Relaxed crystal structures

Ag2NiO3 (C2/m), relaxed in r2SCAN+U:
{"group": "C2/m", "cell": {"a": 5.282, "b": 9.152, "c": 6.425, "beta": 105.86}, "sites": [["Ag", "2a", 0, 0, 0], ["Ag", "2d", 0.5, 0, 0.5], ["Ag", "4h", 0, 0.1677, 0.5], ["Ni", "4g", 0, 0.3334, 0], ["O", "4i", 0.3881, 0, 0.1667], ["O", "8j", 0.8891, 0.1669, 0.1677]]}

LiAg3Ni2O6 (C2/m), relaxed in r2SCAN+U:
{"group": "C2/m", "cell": {"a": 4.971, "b": 8.608, "c": 6.316, "beta": 105.4}, "sites": [["Li", "2a", 0, 0, 0], ["Ag", "2d", 0.5, 0, 0.5], ["Ag", "4h", 0, 0.1701, 0.5], ["Ni", "4g", 0, 0.3333, 0], ["O", "4i", 0.4117, 0, 0.1611], ["O", "8j", 0.8758, 0.1777, 0.1606]]}

Ag2CdNiO4 (P2/c), relaxed in r2SCAN+U:
{"group": "P2/c", "cell": {"a": 6.412, "b": 6.491, "c": 5.163, "beta": 105.45}, "sites": [["Ni", "2e", 0, 0.1079, 0.25], ["Cd", "2e", 0, 0.619, 0.25], ["Ag", "2f", 0.5, 0.8871, 0.25], ["Ag", "2f", 0.5, 0.3273, 0.25], ["O", "4g", 0.1598, 0.9038, 0.1168], ["O", "4g", 0.1727, 0.324, 0.1792]]}

Ag4PbNiO6 (P312), relaxed in r2SCAN+U:
{"group": "P312", "cell": {"a": 5.631, "c": 6.052}, "sites": [["Ag", "1a", 0, 0, 0], ["Ag", "3k", 0.5014, 0.4986, 0.5], ["Pb", "1c", "1/3", "2/3", 0], ["Ni", "1e", "2/3", "1/3", 0], ["O", "6l", 0.3576, 0.0158, 0.1827]]}

NaAg3PbNiO6 (P312), relaxed in r2SCAN+U:
{"group": "P312", "cell": {"a": 5.562, "c": 6.098}, "sites": [["Na", "1a", 0, 0, 0], ["Ag", "3k", 0.5021, 0.4979, 0.5], ["Pb", "1c", "1/3", "2/3", 0], ["Ni", "1e", "2/3", "1/3", 0], ["O", "6l", 0.3916, 0.0392, 0.1761]]}

Ag3BiNiO6 (C2), relaxed in r2SCAN+U:
{"group": "C2", "cell": {"a": 5.272, "b": 9.102, "c": 6.521, "beta": 106.07}, "sites": [["Ni", "2a", 0, 0.3333, 0], ["Bi", "2a", 0, 0.6672, 0], ["Ag", "2b", 0, 0.4937, 0.5], ["Ag", "2b", 0, 0.177, 0.5], ["Ag", "2b", 0, 0.8345, 0.5], ["O", "4c", 0.4272, 0.984, 0.1726], ["O", "4c", 0.9007, 0.1899, 0.1711], ["O", "4c", 0.8501, 0.8257, 0.1718]]}

Cs2Hg3NiO6 (R-3), relaxed in r2SCAN+U:
{"group": "R-3", "cell": {"a": 7.271, "c": 15.285}, "sites": [["Ni", "3a", 0, 0, 0], ["Hg", "9d", 0.5, 0, 0.5], ["Cs", "6c", 0, 0, 0.3672], ["O", "18f", 0.1941, -0.0382, 0.0691]]}

K2Hg3NiO6 (R-3), relaxed in r2SCAN+U:
{"group": "R-3", "cell": {"a": 6.555, "c": 16.487}, "sites": [["Ni", "3a", 0, 0, 0], ["Hg", "9d", 0.5, 0, 0.5], ["K", "6c", 0, 0, 0.3512], ["O", "18f", 0.235, -0.0118, 0.0631]]}

NaAg3Ni2O6 (R-3c), relaxed in r2SCAN:
{"group": "R-3c", "cell": {"a": 5.1, "c": 36.733}, "sites": [["Na", "6b", 0, 0, 0], ["Ni", "12c", 0, 0, 0.3333], ["Ag", "18e", 0.6714, 0, 0.25], ["O", "36f", 0.3791, -0.0013, 0.0276]]}

NaAg3NiPdO6 (R3c), relaxed in r2SCAN:
{"group": "R3c", "cell": {"a": 5.226, "c": 37.1}, "sites": [["Na", "6a", 0, 0, 0], ["Ni", "6a", 0, 0, 0.3335], ["Pd", "6a", 0, 0, 0.6669], ["Ag", "18b", 0.6762, 0.0065, 0.2502], ["O", "18b", 0.3599, 0.9812, 0.0282], ["O", "18b", 0.6205, 0.9834, 0.9721]]}

Ag2NiPdO4 (P2/m), relaxed in r2SCAN+U:
{"group": "P2/m", "cell": {"a": 5.28, "b": 3.045, "c": 6.454, "beta": 106.16}, "sites": [["Ni", "1a", 0, 0, 0], ["Pd", "1e", 0.5, 0.5, 0], ["Ag", "1g", 0.5, 0, 0.5], ["Ag", "1f", 0, 0.5, 0.5], ["O", "2m", 0.3974, 0, 0.164], ["O", "2n", 0.8842, 0.5, 0.1653]]}

NaLiAg6Ni2Pd2O12 (R3), relaxed in r2SCAN+U:
{"group": "R3", "cell": {"a": 5.161, "c": 36.994}, "sites": [["Na", "3a", 0, 0, -0.0001], ["Li", "3a", 0, 0, 0.5002], ["Ni", "3a", 0, 0, 0.3335], ["Ni", "3a", 0, 0, 0.8335], ["Pd", "3a", 0, 0, 0.6669], ["Pd", "3a", 0, 0, 0.1669], ["Ag", "9b", 0.6718, 0.0021, 0.2495], ["Ag", "9b", 0.9926, 0.3252, 0.7509], ["O", "9b", 0.3593, 0.9821, 0.0287], ["O", "9b", 0.6215, 0.9836, 0.9716], ["O", "9b", 0.0185, 0.6597, 0.527], ["O", "9b", 0.0161, 0.3593, 0.4733]]}
